Relaxed structures: YAs on InGaP2(001)

The contact is strained to fit the semiconductor's face, in one or more orientations, and the learned potential PET-MAD chose the terminations. DFT then relaxed each cell, with the semiconductor's middle held.

A periodic cell with two interfaces (As13Ga16In16P35Y20), relaxed in r2SCAN:
100
Lattice="8.0041 0 0 0 8.0041 0 -2.0091 -2.005 36.3632" pbc="T T T"
P 2.001 0 0
P 6.003 0 0
P 2.001 4.002 0
P 6.003 4.002 0
In 2.001 2.001 1.549
In 6.003 2.001 1.549
In 2.001 6.003 1.549
In 6.003 6.003 1.549
P 0 2.001 3.098
P 4.002 2.001 3.098
P 0 6.003 3.098
P 4.002 6.003 3.098
Ga 0 0 4.406
Ga 4.002 0 4.406
Ga 0 4.002 4.406
Ga 4.002 4.002 4.406
P 2.001 -0.002 5.737
P 6.003 -0.009 5.691
P 2 4 5.737
P 6.003 3.993 5.691
In 6 1.99 7.224
In 6 5.992 7.223
In 1.996 1.999 7.304
In 1.996 6.001 7.303
P -0.033 1.986 8.855
P 4.027 1.986 8.852
P -0.033 5.988 8.854
P 4.027 5.988 8.851
Ga 4.714 -0.018 10.005
Ga 7.277 -0.018 10.007
Ga 4.714 3.985 10.005
Ga 7.278 3.985 10.007
P 0.012 -0.054 12.288
P 3.966 -0.053 12.285
P 0.012 3.948 12.289
P 3.965 3.949 12.284
Y 1.987 1.948 12.372
Y 1.988 5.95 12.368
Y 5.991 1.946 12.456
Y 5.991 5.948 12.453
Y -0.009 -0.051 15.249
As 1.99 1.948 15.174
As 5.991 1.948 15.222
Y 3.988 3.948 15.245
As 1.99 5.95 15.17
As 5.992 5.949 15.219
Y 3.988 -0.051 15.251
Y -0.009 3.948 15.251
As -0.01 -0.059 18.132
As 3.993 -0.059 18.135
Y 1.99 1.943 18.126
As -0.01 3.947 18.136
As 3.993 3.946 18.126
Y 1.99 5.948 18.116
Y 5.994 5.948 18.14
Y 5.994 1.943 18.15
Y -0.008 -0.054 21.011
Y 3.99 -0.054 21.02
Y -0.008 3.942 21.017
Y 3.99 3.943 20.991
As 1.991 1.946 21.068
As 5.994 1.946 21.08
As 1.991 5.946 21.067
As 5.994 5.946 21.079
Y 1.971 5.961 23.847
Y 1.97 1.914 23.854
Y 6.013 1.914 23.865
Y 6.01 5.961 23.857
P -0.011 -0.031 24.017
P 3.99 -0.031 24.018
P -0.011 3.905 24.034
As 3.99 3.902 24.049
In -0.005 -0.611 26.557
In 3.998 -0.592 26.553
In -0.004 4.555 26.554
In 3.998 4.587 26.625
P 1.994 0.02 27.997
P 6 0.021 27.999
P 1.982 3.977 28.027
P 6.013 3.977 28.028
Ga 1.992 1.992 29.33
Ga 6.001 1.992 29.331
Ga 1.991 6.006 29.341
Ga 6.002 6.006 29.341
P -0.006 1.995 30.648
P 3.996 1.996 30.641
P 3.996 6.001 30.649
P -0.006 6.003 30.656
In -0.008 -0.004 32.199
In 3.994 -0.004 32.199
In -0.008 3.998 32.199
In 3.994 3.998 32.199
P 1.993 -0.004 33.748
P 5.995 -0.004 33.748
P 1.993 3.998 33.748
P 5.995 3.998 33.748
Ga 1.993 1.997 35.055
Ga 5.995 1.997 35.055
Ga 1.993 5.999 35.055
Ga 5.995 5.999 35.055
